Relaxed structures from a DFT study of the aqueous cleavage of the Ge-O bond of GeF3-OGe(OH)3 (a cluster model of GeO2) by HCl; 3 further explicit waters, its parts already together

They can include metastable forms and fragments. Learned potentials proposed many of the starting structures.

The reactants' complex (1 Cl, 3 F, 2 Ge, 10 H and 7 O atoms, singlet), relaxed in B3LYP-D4 in a continuum of water:
23
pbc="F F F"
O -0.242 -2.166 -0.205
Ge -1.545 -1.074 0.196
O -1.956 -0.072 -1.219
O -2.886 -2.065 0.761
O -1.035 0.118 1.44
Ge -0.201 0.073 2.942
F -1.274 0.452 4.251
F 0.519 -1.443 3.364
F 1.031 1.283 3.028
Cl 2.437 -0.793 0.405
O 1.319 2.096 -0.088
O 0.1 1.287 -2.173
O 1.812 -0.539 -2.67
H 0.651 -1.765 -0.021
H -2.768 0.454 -1.108
H -3.717 -1.571 0.861
H 1.719 1.234 0.186
H 0.529 1.694 -1.323
H 0.733 2.345 0.644
H -0.728 0.807 -1.866
H 0.773 0.557 -2.463
H 2.574 -0.232 -3.188
H 2.155 -0.681 -1.754

The products' complex (1 Cl, 3 F, 2 Ge, 10 H and 7 O atoms, singlet), relaxed in B3LYP-D4 in a continuum of water:
23
pbc="F F F"
O -0.855 0.774 -2.677
Ge -0.087 -0.704 -2.095
O 1.571 -0.407 -1.472
O -0.062 -1.768 -3.502
O -0.954 -1.464 -0.749
Ge -1.19 2.118 1.315
F -1.38 2.36 -0.447
F -0.623 3.843 1.443
F -1.696 0.369 1.057
Cl -2.947 2.495 2.544
O 1.806 -0.428 1.108
O 0.559 -2.638 1.25
O 0.354 1.514 2.011
H -1.066 1.378 -1.935
H 2.118 0.157 -2.045
H 0.507 -2.545 -3.376
H -1.265 -0.786 -0.101
H 1.797 -0.339 0.098
H 1.323 -1.327 1.286
H -0.005 -2.763 2.03
H -0.056 -2.414 0.512
H 0.927 2.255 2.274
H 1.221 0.319 1.471

An intermediate (1 Cl, 3 F, 2 Ge, 10 H and 7 O atoms, singlet), relaxed in B3LYP-D4 in a continuum of water:
23
pbc="F F F"
O 2.045 0.712 1.155
Ge 0.518 0.075 1.806
O 0.854 -0.582 3.411
O -0.652 1.423 1.822
O -0.287 -1.059 0.72
Ge 0.417 -2.098 -0.544
F 1.062 -1.342 -2.028
F -1.22 -2.15 -1.384
F 2.104 -1.963 0.172
Cl 0.436 -4.266 -0.352
O -2.644 0.16 -1.502
O 1.271 1.471 -1.479
O -1.103 2.025 -0.722
H 2.641 -0.026 0.926
H 0.078 -1.002 3.819
H -0.441 2.131 2.454
H -1.732 1.275 -1.063
H -1.026 1.907 0.272
H -2.953 0.278 -2.414
H 1.246 0.583 -1.882
H -2.151 -0.692 -1.497
H -0.153 1.82 -1.087
H 1.692 1.32 -0.604

An intermediate (1 Cl, 3 F, 2 Ge, 10 H and 7 O atoms, singlet), relaxed in B3LYP-D4 in a continuum of water:
23
pbc="F F F"
O 0.725 -0.272 -1.939
Ge 1.776 0.295 -0.606
O 2.339 1.948 -0.837
O 3.262 -0.63 -0.418
O 0.672 0.23 0.798
Ge -0.029 -1.278 1.524
F 1.253 -2.284 0.656
F 0.604 -1.884 3.061
F -1.244 -0.283 2.415
Cl -2.99 1.927 -0.715
O -1.788 -0.683 -1.503
O -0.661 2.394 0.991
O -1.346 -2.132 0.634
H 1.116 -0.232 -2.829
H 1.619 2.57 -1.037
H 3.05 -1.514 -0.065
H -1.503 2.251 0.409
H -1.739 -1.265 -0.671
H -2.212 0.203 -1.238
H -0.127 1.509 0.989
H -0.952 2.58 1.904
H -1.008 -2.952 0.234
H -0.818 -0.496 -1.754

An intermediate (1 Cl, 3 F, 2 Ge, 10 H and 7 O atoms, singlet), relaxed in B3LYP-D4 in a continuum of water:
23
pbc="F F F"
O 0.879 -2.211 -2.692
Ge 0.248 -1.269 -1.341
O 0.15 -2.173 0.186
O -1.475 -0.931 -1.641
O 1.16 0.23 -1.183
Ge 2.122 1.002 0.08
F 2.356 2.734 -0.161
F 3.724 0.674 -0.664
F 2.589 0.068 1.507
Cl -1.635 3.178 -0.044
O -0.915 -0.458 2.011
O -2.623 0.403 0.281
O 0.588 1.547 1.179
H 1.794 -1.968 -2.915
H 1 -2.561 0.455
H -1.651 -0.575 -2.529
H -2.068 0.058 1.064
H 0.073 0.79 1.594
H -1.08 -0.728 2.928
H -2.262 -0.102 -0.523
H -2.352 1.38 0.152
H -0.092 2.141 0.73
H -0.53 -1.23 1.528

An intermediate (1 Cl, 3 F, 2 Ge, 10 H and 7 O atoms, singlet), relaxed in B3LYP-D4 in a continuum of water:
23
pbc="F F F"
O 2.033 -1.71 0.464
Ge 1.161 -0.214 0.848
O 0.472 -0.344 2.459
O 2.234 1.219 0.834
O -0.089 0.198 -0.347
Ge 0.263 0.635 -2.157
F -1.166 1.753 -2.134
F 0.729 1.228 -3.804
F 1.866 -0.244 -2.012
Cl -0.863 -1.139 -2.965
O -1.983 -1.659 2.43
O -2.421 -0.102 0.422
O 1.349 2.253 -1.474
H 2.287 -1.698 -0.477
H -0.363 -0.868 2.489
H 3.177 1.004 0.931
H -1.425 0.041 0.048
H 1.786 2.059 -0.599
H -1.976 -2.611 2.235
H -2.957 -0.529 -0.272
H -2.346 -0.752 1.205
H -2.552 -1.553 3.211
H 0.784 3.033 -1.337

An intermediate (1 Cl, 3 F, 2 Ge, 10 H and 7 O atoms, singlet), relaxed in B3LYP-D4 in a continuum of water:
23
pbc="F F F"
O 1.972 -2.331 0.569
Ge 0.596 -1.389 1.132
O -0.459 -2.381 2.133
O 0.986 0.079 2.044
O -0.326 -0.751 -0.29
Ge 0.343 -0.14 -2.045
F -1.368 0.255 -2.44
F 1 0.601 -3.55
F 2.024 -0.383 -1.364
Cl 0.248 -2.211 -2.898
O -0.562 2.124 1.088
O -2.491 0.282 0.469
O 0.436 1.706 -1.278
H 2.392 -1.872 -0.185
H -0.62 -3.263 1.756
H 1.345 -0.091 2.931
H -1.27 -0.37 -0.034
H -0.475 3.017 1.458
H 0.001 1.53 1.636
H -2.074 1.125 0.758
H -3.074 0.517 -0.27
H 1.342 2.061 -1.259
H 0.036 1.884 -0.36

An intermediate (1 Cl, 3 F, 2 Ge, 10 H and 7 O atoms, singlet), relaxed in B3LYP-D4 in a continuum of water:
23
pbc="F F F"
O 1.591 -0.263 -1.626
Ge -0.151 -0.6 -1.758
O -0.32 -2.294 -2.206
O -1.046 0.445 -2.851
O -0.744 -0.299 -0.079
Ge -1.294 1.472 0.829
F -2.976 1.011 0.333
F -1.039 2.231 -0.832
F -1.415 0.447 2.316
Cl -1.987 3.391 1.793
O 2.176 -0.012 0.95
O 0.468 -1.965 1.608
O 0.521 1.777 1.227
H 2.132 -0.625 -2.348
H -1.224 -2.526 -2.48
H -1.214 1.297 -2.394
H -0.395 -0.968 0.583
H 2.168 -0.147 -0.04
H 0.612 -2.877 1.307
H 0.127 -2.033 2.515
H 1.713 -0.819 1.311
H 0.85 2.554 0.746
H 1.447 0.802 1.096
